Relaxed point defects in CdCa2O3 (Immm)

Each is one defect in a periodic cell, named by the atoms that it adds and removes. Nearby atoms may have rearranged, and its site needn't be the most stable one. Unless it was free, the lattice is the bulk crystal's, which may come from another functional.

F in place of one O atom (Ca18Cd9FO26, charge +1), relaxed in r2SCAN+rVV10:
54
Lattice="0 -10.0049 0 -5.049 -5.0024 -7.1277 5.049 -5.0024 -7.1277" pbc="T T T"
F 0.004 -16.822 -11.892
O 0.002 -13.371 -11.883
Ca -1.678 -11.655 -11.88
O 0.003 -9.996 -11.886
O -1.67 -15.02 -9.561
O 1.675 -15.018 -9.559
Ca 0.002 -13.351 -9.512
O -1.688 -11.682 -9.508
O 1.692 -11.683 -9.508
Cd -3.361 -10.004 -9.502
Cd 0.004 -10.013 -9.502
O -1.67 -8.317 -9.515
O 1.679 -8.319 -9.517
Ca 0.004 -6.655 -9.463
O 0.001 -6.679 -7.153
Cd -1.682 -15.008 -7.139
Cd 1.688 -15.007 -7.14
O -3.37 -13.32 -7.125
O 0.003 -13.34 -7.134
O 3.379 -13.32 -7.122
Ca -1.676 -11.658 -7.13
Ca 1.684 -11.66 -7.129
O -3.375 -10.018 -7.084
O 0.004 -10.002 -7.117
O 3.379 -10.017 -7.084
Ca -1.68 -8.35 -7.139
Ca 1.683 -8.347 -7.139
O -3.357 -6.68 -7.134
O 3.362 -6.68 -7.134
O -1.713 -11.686 -4.758
O 1.718 -11.685 -4.758
Cd 0.002 -10.005 -4.758
Cd -3.268 -9.916 -4.757
Cd 3.272 -9.917 -4.757
O -1.659 -8.29 -4.755
O 1.666 -8.289 -4.756
Ca -3.364 -6.654 -4.753
Ca 0.004 -6.644 -4.754
O -1.675 -5.005 -4.756
O 1.681 -5.005 -4.757
Ca -3.312 -3.412 -4.762
Ca 3.316 -3.411 -4.759
Ca 0.003 -3.35 -4.759
Ca -1.679 -11.658 -2.376
Ca 1.683 -11.659 -2.376
O 0.003 -10.002 -2.399
Ca -1.677 -8.348 -2.38
Ca 1.681 -8.349 -2.381
O 0.002 -6.677 -2.366
Cd -1.681 -5.002 -2.374
O 0.003 -3.333 -2.377
Ca 0.004 -6.657 -0.051
Cd 0.003 -10.013 -0.014
Ca 0.002 -3.348 -0.007

F in place of one O atom (Ca18Cd9FO26, charge -1), relaxed in r2SCAN+rVV10:
54
Lattice="0 -10.0049 0 -5.049 -5.0024 -7.1277 5.049 -5.0024 -7.1277" pbc="T T T"
Ca 0.002 -13.335 -14.231
Cd 0 -10.014 -14.23
F 0.002 -17.237 -11.85
Cd 1.508 -14.952 -11.868
Cd -1.506 -14.95 -11.875
O 0.003 -13.02 -11.873
O 0.001 -10.003 -11.872
Ca -3.357 -16.651 -9.512
Ca -0.003 -16.661 -9.494
Ca 3.359 -16.651 -9.511
Ca -3.353 -13.371 -9.494
Ca 3.353 -13.371 -9.49
Ca -0.002 -13.332 -9.51
O -1.696 -11.689 -9.494
O 1.692 -11.692 -9.494
Cd 0.001 -10.012 -9.513
O -1.68 -8.312 -9.506
O 1.679 -8.309 -9.511
O -1.685 -15.007 -9.403
O 1.682 -15.006 -9.401
O -3.362 -10.004 -7.207
O 3.368 -10.004 -7.209
O -3.372 -13.312 -7.101
O 0.001 -13.306 -7.111
O 3.376 -13.311 -7.097
Ca -5.045 -11.661 -7.122
Ca -1.688 -11.65 -7.109
Ca 1.692 -11.65 -7.11
O 0.001 -10.007 -7.132
Ca -1.693 -8.369 -7.123
Ca 1.693 -8.369 -7.126
O -3.352 -6.687 -7.133
O 0.001 -6.731 -7.126
O 3.356 -6.69 -7.131
Cd -1.658 -5.013 -7.121
Cd 1.663 -5.013 -7.12
O 1.672 -11.725 -4.751
O -1.669 -11.724 -4.747
Cd 0 -10.034 -4.744
O -1.696 -8.355 -4.74
O 1.696 -8.356 -4.745
Ca 0.002 -6.715 -4.742
Ca -3.341 -6.632 -4.746
Ca 3.341 -6.635 -4.744
O -1.62 -5.041 -4.744
O 1.623 -5.037 -4.742
Ca -3.255 -3.455 -4.747
Ca 3.257 -3.454 -4.742
Ca -0.002 -3.351 -4.745
O 0 -10.005 -2.354
O 0 -6.729 -2.365
Cd -1.664 -5.01 -2.365
Cd 1.661 -5.01 -2.363
O 0.001 -3.298 -2.37

F in place of one O atom (Ca18Cd9FO26, charge +1), relaxed in HSE06:
54
Lattice="0 -10.0049 0 -5.049 -5.0024 -7.1277 5.049 -5.0024 -7.1277" pbc="T T T"
F 0.003 -16.815 -11.891
O 0.003 -13.376 -11.882
O 0.003 -9.997 -11.885
O -1.668 -15.024 -9.563
O 1.673 -15.023 -9.561
Ca 0.002 -13.358 -9.511
O -1.686 -11.682 -9.512
O 1.69 -11.683 -9.511
Cd -3.361 -10.006 -9.503
Cd 0.003 -10.012 -9.503
Cd 3.366 -10.006 -9.502
O -1.671 -8.322 -9.513
O 1.678 -8.323 -9.516
Ca 0.002 -6.659 -9.448
Cd -1.682 -15.008 -7.138
Cd 1.688 -15.008 -7.138
O -3.371 -13.323 -7.121
O 0.003 -13.343 -7.133
O 3.379 -13.323 -7.118
Ca -1.678 -11.659 -7.133
Ca 1.686 -11.659 -7.132
O -3.375 -10.02 -7.081
O 0.003 -10.004 -7.119
O 3.382 -10.019 -7.081
Ca -1.676 -8.351 -7.138
Ca 1.681 -8.35 -7.138
O -3.358 -6.678 -7.137
O 0.002 -6.675 -7.15
O 3.362 -6.679 -7.139
O -1.715 -11.681 -4.762
O 1.72 -11.681 -4.761
Cd 0.002 -10.002 -4.758
Cd -3.253 -9.901 -4.757
Cd 3.258 -9.901 -4.757
O -1.655 -8.286 -4.753
O 1.661 -8.285 -4.754
Ca -3.363 -6.649 -4.756
Ca 0.003 -6.637 -4.756
Ca 3.37 -6.649 -4.757
O -1.675 -5.001 -4.756
O 1.681 -5.001 -4.756
Ca -3.309 -3.416 -4.759
Ca 3.315 -3.416 -4.756
Ca 0.003 -3.347 -4.758
Ca -1.679 -11.66 -2.382
Ca 1.685 -11.66 -2.381
O 0.002 -10.006 -2.397
Ca -1.677 -8.352 -2.376
Ca 1.681 -8.352 -2.378
O 0.002 -6.676 -2.372
O 0.004 -3.338 -2.375
Ca 0.005 -6.659 -0.067
Ca 0.002 -3.352 -0.005
Cd 0.002 -0.007 -0.011

F in place of one O atom (Ca18Cd9FO26, charge -1), relaxed in HSE06:
54
Lattice="0 -10.0049 0 -5.049 -5.0024 -7.1277 5.049 -5.0024 -7.1277" pbc="T T T"
Ca 0.001 -13.341 -14.226
Cd 0 -10.015 -14.229
F 0.002 -17.255 -11.86
Cd -1.504 -14.943 -11.876
Cd 1.505 -14.943 -11.868
O 0.002 -13.003 -11.873
O 0.001 -10.009 -11.872
Ca -3.358 -16.652 -9.509
Ca -0.002 -16.653 -9.487
Ca 3.36 -16.652 -9.509
Ca -3.356 -13.372 -9.491
Ca 3.357 -13.371 -9.49
Ca -0.001 -13.336 -9.517
O -1.696 -11.686 -9.491
O 1.693 -11.688 -9.49
Cd 0.001 -10.01 -9.513
O -1.68 -8.315 -9.507
O 1.681 -8.314 -9.51
O -1.691 -15.004 -9.392
O 1.688 -15.003 -9.394
O -3.356 -10.006 -7.218
O 3.36 -10.005 -7.219
O -3.371 -13.316 -7.101
O 0 -13.313 -7.109
O 3.374 -13.315 -7.099
Ca -5.046 -11.656 -7.13
Ca -1.688 -11.651 -7.106
Ca 1.691 -11.651 -7.106
O 0.001 -10.009 -7.132
Ca -1.692 -8.37 -7.125
Ca 1.691 -8.369 -7.127
O -3.351 -6.685 -7.132
O 0.001 -6.725 -7.122
O 3.355 -6.687 -7.132
Cd -1.663 -5.013 -7.123
Cd 1.667 -5.013 -7.123
O -1.666 -11.725 -4.747
O 1.669 -11.726 -4.75
Cd 0 -10.036 -4.744
O -1.691 -8.354 -4.739
O 1.692 -8.354 -4.742
Ca 0.001 -6.707 -4.741
Ca -3.344 -6.634 -4.743
Ca 3.344 -6.636 -4.742
O -1.626 -5.038 -4.744
O 1.629 -5.036 -4.745
Ca -3.257 -3.455 -4.747
Ca 3.259 -3.455 -4.744
Ca 0 -3.353 -4.746
O 0.001 -10.007 -2.355
O 0 -6.723 -2.371
Cd -1.666 -5.009 -2.363
Cd 1.665 -5.01 -2.363
O 0.002 -3.305 -2.372

F in place of one O atom (Ca18Cd9FO26, atomic moments summing to 0.6 μB), relaxed in HSE06:
54
Lattice="0 -10.0049 0 -5.049 -5.0024 -7.1277 5.049 -5.0024 -7.1277" pbc="T T T"
F 0.01 -17 -11.903
O 0.007 -13.215 -11.893
O 0.006 -9.998 -11.897
Ca 0.003 -16.655 -9.478
O -1.671 -15.011 -9.505
O 1.68 -15.01 -9.506
Ca 0.004 -13.344 -9.527
O -1.686 -11.683 -9.523
O 1.695 -11.686 -9.523
Cd 0.007 -10.009 -9.523
O -1.67 -8.312 -9.529
O 1.679 -8.31 -9.532
Cd -1.671 -15.009 -7.153
Cd 1.683 -15.008 -7.154
O -3.368 -10.012 -7.156
O 3.38 -10.011 -7.161
Ca -1.678 -8.355 -7.151
Ca 1.688 -8.354 -7.153
O -3.351 -6.682 -7.151
O 0.005 -6.699 -7.157
O 3.365 -6.684 -7.152
O -3.368 -13.315 -7.13
O 0.004 -13.321 -7.137
O 3.381 -13.313 -7.128
Ca -1.678 -11.653 -7.142
Ca 1.691 -11.654 -7.141
O 0.006 -10.003 -7.144
O -1.692 -11.696 -4.773
O 1.701 -11.698 -4.774
Cd 0.006 -10.015 -4.77
Cd -3.333 -9.908 -4.766
Cd 3.346 -9.907 -4.77
O -1.663 -8.307 -4.764
O 1.674 -8.307 -4.766
Ca 0.006 -6.66 -4.768
Ca -3.355 -6.641 -4.769
Ca 3.367 -6.641 -4.769
O -1.655 -5.014 -4.769
O 1.667 -5.012 -4.77
Ca -3.29 -3.43 -4.771
Ca 3.302 -3.427 -4.768
Ca 0.005 -3.348 -4.77
Ca -1.679 -11.653 -2.398
Ca 1.69 -11.652 -2.397
O 0.005 -10.003 -2.394
Ca -1.678 -8.354 -2.385
Ca 1.688 -8.355 -2.387
O 0.007 -6.697 -2.39
Cd -1.672 -5.002 -2.383
Cd 1.682 -5.002 -2.384
O 0.007 -3.316 -2.393
Ca 0.008 -6.656 -0.058
Cd 0.005 -10.011 -0.016
Ca 0.006 -3.342 -0.01
